Relaxed structures from a DFT study of these cases:
- a top Ti atom (originally bonded to 5 O) carrying 3 HCOO (the surface has 3 H on its O atoms) on bare anatase TiO2(101)
- the reaction Ti(HCOO)2* + HCOOH(g) → Ti(HCOO)3* + H* (on O) at a top Ti atom (originally bonded to 5 O) on bare anatase TiO2(101)
- a top Ti atom (originally bonded to 5 O) carrying 2 HCOO (the surface has 2 H on its O atoms) on bare anatase TiO2(101)

They can include metastable forms and reference structures, such as a clean host or a free molecule. Learned potentials proposed many of the starting structures, and made any amorphous part.

A slab (C3H6O134Ti64), relaxed in r2SCAN+rVV10 with the first 48 atoms held:
207
Lattice="12.7285 0 0 -3.7716 12.1569 0 0 0 32.5" pbc="T T F"
O 11.499 0.903 6
O 6.255 2.423 6
O 1.01 3.942 6
O 8.494 5.462 6
O 3.249 6.982 6
O -1.995 8.501 6
O 5.488 10.021 6
O 0.244 11.54 6
O 8.688 0.63 6.66
O 3.443 2.15 6.66
O 10.927 3.67 6.66
O 5.682 5.189 6.66
O 0.438 6.709 6.66
O 7.922 8.229 6.66
O 2.677 9.748 6.66
O -2.568 11.268 6.66
Ti 2.732 0.33 6.878
Ti 10.216 1.849 6.878
Ti 4.971 3.369 6.878
Ti -0.273 4.889 6.878
Ti 7.211 6.408 6.878
Ti 1.966 7.928 6.878
Ti 9.45 9.448 6.878
Ti 4.205 10.967 6.878
Ti 12.449 0.203 7.408
O 1.151 1.494 7.402
Ti 7.205 1.722 7.408
O 8.635 3.014 7.402
Ti 1.96 3.242 7.408
O 3.39 4.533 7.402
Ti 9.444 4.762 7.408
O -1.854 6.053 7.402
Ti 4.199 6.281 7.408
O 5.63 7.573 7.402
Ti -1.045 7.801 7.408
O 0.385 9.092 7.402
Ti 6.439 9.32 7.408
O 7.869 10.612 7.402
Ti 1.194 10.84 7.408
O 2.624 12.132 7.402
O 10.98 1.286 8.378
O 5.735 2.806 8.378
O 0.491 4.326 8.378
O 7.974 5.845 8.378
O 2.73 7.365 8.378
O -2.515 8.884 8.378
O 4.969 10.404 8.378
O -0.276 11.924 8.378
O 9.785 4.512 9.442
O -3.703 12.113 9.449
O 7.544 1.469 9.455
O 2.307 2.986 9.467
O 4.54 6.023 9.472
O -0.697 7.553 9.456
O 6.778 9.071 9.451
O 1.538 10.581 9.458
Ti 11.383 0.996 10.319
Ti 6.138 2.5 10.307
Ti 0.915 4.021 10.321
Ti 8.369 5.548 10.314
Ti 3.154 7.041 10.3
Ti -2.094 8.584 10.314
Ti 5.36 10.114 10.303
Ti 0.132 11.63 10.299
O 4.696 1.223 10.386
O -0.544 2.749 10.377
O 6.933 4.264 10.391
O 1.698 5.784 10.387
O 9.17 7.311 10.373
O 3.93 8.819 10.376
O -1.308 10.347 10.385
O 6.168 11.863 10.379
O 2.379 0.593 10.947
O 9.857 2.115 10.931
O 4.611 3.628 10.946
O -0.629 5.157 10.927
O 6.852 6.67 10.94
O 1.606 8.192 10.943
O 9.09 9.718 10.925
O 3.844 11.225 10.925
Ti 8.44 0.814 11.018
Ti 3.188 2.339 11.042
Ti 10.679 3.869 10.977
Ti 0.189 6.896 11.023
Ti 7.677 8.416 10.983
Ti 2.43 9.909 11.009
Ti -2.829 11.46 10.993
Ti 5.445 5.356 11.072
O 12.231 0.364 11.839
O 6.979 1.886 11.845
O 9.228 4.924 11.831
O -1.265 7.956 11.842
O 6.198 9.481 11.844
O 0.996 11.006 11.842
O 1.751 3.407 11.86
O 3.977 6.455 11.865
O 10.998 3.632 12.937
O 7.976 8.195 12.942
O 8.733 0.558 12.955
O 3.523 2.108 13.009
O 5.732 5.133 12.999
O 0.513 6.665 12.984
O 2.765 9.689 13.005
O -2.512 11.222 12.961
Ti 6.493 9.281 13.745
Ti 1.279 10.788 13.731
Ti 12.556 0.141 13.806
Ti 7.296 1.649 13.769
Ti 2.096 3.153 13.83
Ti 9.539 4.675 13.779
Ti 4.315 6.181 13.761
Ti -0.907 7.724 13.802
O -0.151 9.493 13.829
O 5.879 0.35 13.908
O 0.649 1.877 13.869
O 8.113 3.398 13.874
O 2.886 4.919 13.907
O 10.366 6.434 13.857
O 5.086 7.964 13.9
O 7.344 10.988 13.873
O 11.047 1.252 14.374
O 0.556 4.284 14.425
O 8.043 5.794 14.396
Ti 8.866 7.537 14.432
O -2.457 8.837 14.432
O -0.213 11.877 14.439
O 5.809 2.752 14.503
Ti -0.875 3.013 14.462
O 2.797 7.314 14.503
O 5.03 10.348 14.513
Ti -1.661 10.596 14.486
Ti 5.851 12.119 14.54
Ti 4.369 1.471 14.61
Ti 1.365 6.028 14.58
Ti 3.591 9.032 14.583
Ti 6.664 4.477 14.683
O 8.206 1.073 15.301
O 10.417 4.035 15.318
O 7.381 8.572 15.3
O 2.082 10.084 15.331
O 2.923 2.528 15.392
O 5.187 5.605 15.364
O -0.058 7.141 15.355
O -3.083 11.659 15.35
O -0.535 2.719 16.416
O 9.121 7.252 16.401
O -1.314 10.309 16.426
O 6.221 11.976 16.438
O 4.679 1.183 16.53
O 6.955 4.349 16.544
O 1.661 5.73 16.49
O 3.815 8.845 16.696
O 3.2 11.728 17.139
Ti 5.393 5.335 17.234
Ti 7.591 8.527 17.164
Ti 2.382 9.995 17.168
Ti 8.414 0.806 17.255
Ti 10.713 3.825 17.343
O -1.242 5.604 17.284
O 1.811 0.987 17.439
Ti 3.272 2.248 17.432
O 9.245 2.603 17.379
O 4.055 4.022 17.434
Ti 0.275 6.859 17.386
O 8.508 10.135 17.36
Ti -2.795 11.425 17.384
O 1.059 8.599 17.481
O 6.262 7.134 17.633
O 6.107 9.566 17.65
O 3.938 6.481 17.737
Ti 9.987 6.696 17.831
Ti 0.216 2.176 17.93
Ti -0.567 9.751 17.931
O 12.23 0.363 18.149
Ti 5.502 0.617 18.138
O 6.964 1.885 18.072
Ti 2.462 5.162 18.1
O -1.27 7.936 18.145
O 0.916 10.988 18.068
Ti 6.881 11.328 18.069
O 1.745 3.368 18.163
O 9.259 4.987 18.169
Ti 7.851 3.597 18.331
Ti 4.769 8.144 18.251
O 9.264 0.115 18.763
O 11.652 3.153 18.77
O 1.081 6.141 18.831
O 8.746 7.889 18.83
O -1.893 10.653 18.806
O 4.187 1.617 18.898
O 6.279 4.679 18.914
O 3.42 9.89 18.976
H 9.189 8.666 19.201
H 5.788 4.409 19.698
O 2.73 11.853 19.826
O 7.183 10.435 19.906
C 3.399 10.807 19.874
O 8.243 3.186 20.045
O 3.293 5.285 19.974
O 3.694 7.512 20.017
O 5.886 8.581 20.006
H 8.38 2.276 20.331
C 6.768 9.365 20.427
C 3.483 6.398 20.546
H 4.024 10.617 20.754
H 7.236 9.086 21.384
H 3.453 6.379 21.646

A slab (C3H6O134Ti64), relaxed in r2SCAN+rVV10 with the first 48 atoms held:
207
Lattice="12.7285 0 0 -3.7716 12.1569 0 0 0 32.5" pbc="T T F"
O 11.499 0.903 6
O 6.255 2.423 6
O 1.01 3.942 6
O 8.494 5.462 6
O 3.249 6.982 6
O -1.995 8.501 6
O 5.488 10.021 6
O 0.244 11.54 6
O 8.688 0.63 6.66
O 3.443 2.15 6.66
O 10.927 3.67 6.66
O 5.682 5.189 6.66
O 0.438 6.709 6.66
O 7.922 8.229 6.66
O 2.677 9.748 6.66
O -2.568 11.268 6.66
Ti 2.732 0.33 6.878
Ti 10.216 1.849 6.878
Ti 4.971 3.369 6.878
Ti -0.273 4.889 6.878
Ti 7.211 6.408 6.878
Ti 1.966 7.928 6.878
Ti 9.45 9.448 6.878
Ti 4.205 10.967 6.878
Ti 12.449 0.203 7.408
O 1.151 1.494 7.402
Ti 7.205 1.722 7.408
O 8.635 3.014 7.402
Ti 1.96 3.242 7.408
O 3.39 4.533 7.402
Ti 9.444 4.762 7.408
O -1.854 6.053 7.402
Ti 4.199 6.281 7.408
O 5.63 7.573 7.402
Ti -1.045 7.801 7.408
O 0.385 9.092 7.402
Ti 6.439 9.32 7.408
O 7.869 10.612 7.402
Ti 1.194 10.84 7.408
O 2.624 12.132 7.402
O 10.98 1.286 8.378
O 5.735 2.806 8.378
O 0.491 4.326 8.378
O 7.974 5.845 8.378
O 2.73 7.365 8.378
O -2.515 8.884 8.378
O 4.969 10.404 8.378
O -0.276 11.924 8.378
O 4.542 6.027 9.448
O 1.538 10.587 9.448
O -3.709 12.109 9.445
O 7.555 1.472 9.462
O 2.306 2.987 9.454
O 9.787 4.51 9.452
O -0.702 7.55 9.451
O 6.78 9.068 9.456
Ti 11.383 0.995 10.318
Ti 6.149 2.495 10.318
Ti 0.911 4.017 10.315
Ti 8.379 5.549 10.323
Ti 3.127 7.069 10.314
Ti -2.113 8.581 10.32
Ti 5.377 10.111 10.324
Ti 0.13 11.624 10.314
O 4.704 1.221 10.38
O -0.544 2.747 10.386
O 6.939 4.261 10.379
O 1.695 5.784 10.383
O 9.169 7.307 10.379
O 3.933 8.823 10.378
O -1.313 10.34 10.377
O 6.172 11.867 10.385
O 2.375 0.593 10.924
O 9.861 2.116 10.941
O 4.615 3.629 10.93
O -0.631 5.153 10.925
O 6.849 6.671 10.937
O 1.608 8.19 10.934
O 9.087 9.71 10.93
O 3.85 11.235 10.931
Ti 8.439 0.82 11.021
Ti 3.197 2.332 11.016
Ti 10.672 3.87 10.992
Ti 5.428 5.369 10.978
Ti 0.174 6.894 10.995
Ti 7.657 8.421 11
Ti 2.426 9.937 10.991
Ti -2.823 11.454 10.977
O 12.236 0.357 11.839
O 1.764 3.401 11.844
O 9.228 4.924 11.847
O 3.994 6.435 11.842
O -1.27 7.944 11.843
O 0.984 11.001 11.841
O 6.988 1.867 11.858
O 6.225 9.488 11.853
O 2.772 9.708 12.943
O -2.488 11.213 12.934
O 8.776 0.575 12.994
O 3.535 2.077 12.975
O 10.999 3.631 12.957
O 5.758 5.117 12.955
O 0.501 6.649 12.959
O 7.988 8.174 12.971
Ti 12.581 0.133 13.788
Ti 7.331 1.607 13.806
Ti 2.118 3.132 13.796
Ti 9.559 4.674 13.818
Ti 4.301 6.188 13.77
Ti -0.929 7.701 13.809
Ti 6.569 9.249 13.826
O -0.123 9.453 13.835
Ti 1.316 10.743 13.785
O 5.916 0.322 13.909
O 0.655 1.873 13.851
O 8.122 3.381 13.862
O 2.912 4.886 13.888
O 10.365 6.416 13.889
O 5.133 7.942 13.88
O 7.382 10.99 13.901
O 11.078 1.241 14.432
O 5.812 2.734 14.439
O 0.576 4.277 14.387
O 8.045 5.781 14.446
O 2.801 7.294 14.362
O -2.448 8.823 14.408
Ti -1.634 10.571 14.449
O -0.184 11.852 14.435
Ti -0.857 3.005 14.47
Ti 6.615 4.479 14.465
Ti 1.361 6.018 14.493
Ti 8.837 7.546 14.502
Ti 3.635 9.045 14.469
O 5.061 10.356 14.464
Ti 4.39 1.441 14.579
Ti 5.884 12.11 14.565
O 2.948 2.489 15.347
O 5.203 5.56 15.347
O 2.154 10.043 15.317
O -3.019 11.652 15.314
O 8.216 1.018 15.376
O 10.414 4.003 15.353
O -0.044 7.069 15.353
O 7.414 8.589 15.365
O -0.434 2.797 16.402
O 1.752 5.731 16.44
O 9.227 7.28 16.441
O 3.889 8.754 16.415
O -1.278 10.263 16.393
O 4.77 1.191 16.509
O 6.977 4.186 16.453
O 6.251 11.904 16.51
H 4.66 8.361 16.849
O 3.228 11.661 17.193
Ti 8.438 0.634 17.332
O 4.074 4.039 17.302
Ti 5.53 5.405 17.267
O 6.365 7.002 17.332
Ti 2.46 9.856 17.283
O 8.531 10.145 17.328
Ti -2.692 11.434 17.311
O 1.9 0.993 17.373
Ti 3.371 2.279 17.365
Ti 10.774 3.782 17.391
O -1.171 5.537 17.393
Ti 0.279 6.805 17.403
Ti 7.672 8.328 17.434
O 1.084 8.548 17.429
O 9.336 2.461 17.462
Ti 0.322 2.181 17.883
Ti 7.811 3.584 17.899
Ti 9.975 6.709 17.929
Ti -0.531 9.727 17.913
O 12.317 0.419 17.951
Ti 2.477 5.106 17.955
Ti 7.153 11.27 18.035
O 9.28 4.863 18.142
O 0.971 10.944 18.057
Ti 5.508 0.587 18.167
O 7.063 1.83 18.152
O 1.829 3.354 18.203
O -1.22 7.902 18.16
O 6.366 9.491 18.337
O 4.074 6.183 18.39
O 11.735 3.077 18.784
O 1.213 6.107 18.816
O 8.67 7.646 18.816
O 3.439 9.548 18.805
O -1.801 10.702 18.758
O 5.395 11.757 18.84
O 4.212 1.642 18.858
O 6.507 4.625 18.856
H 4.253 6.947 18.987
Ti 4.97 9.949 19.609
H 6.381 5.216 19.665
O 6.214 0.008 19.98
O 7.917 11.223 19.967
O 5.032 8.012 20.189
O 6.16 6.2 20.871
C 5.791 7.359 21.016
C 7.471 10.704 21.015
C 2.884 11.616 21.008
O 6.353 10.149 21.146
O 3.874 10.845 21.078
H 6.086 7.916 21.915
H 8.117 10.745 21.903
H 2.372 11.831 21.958
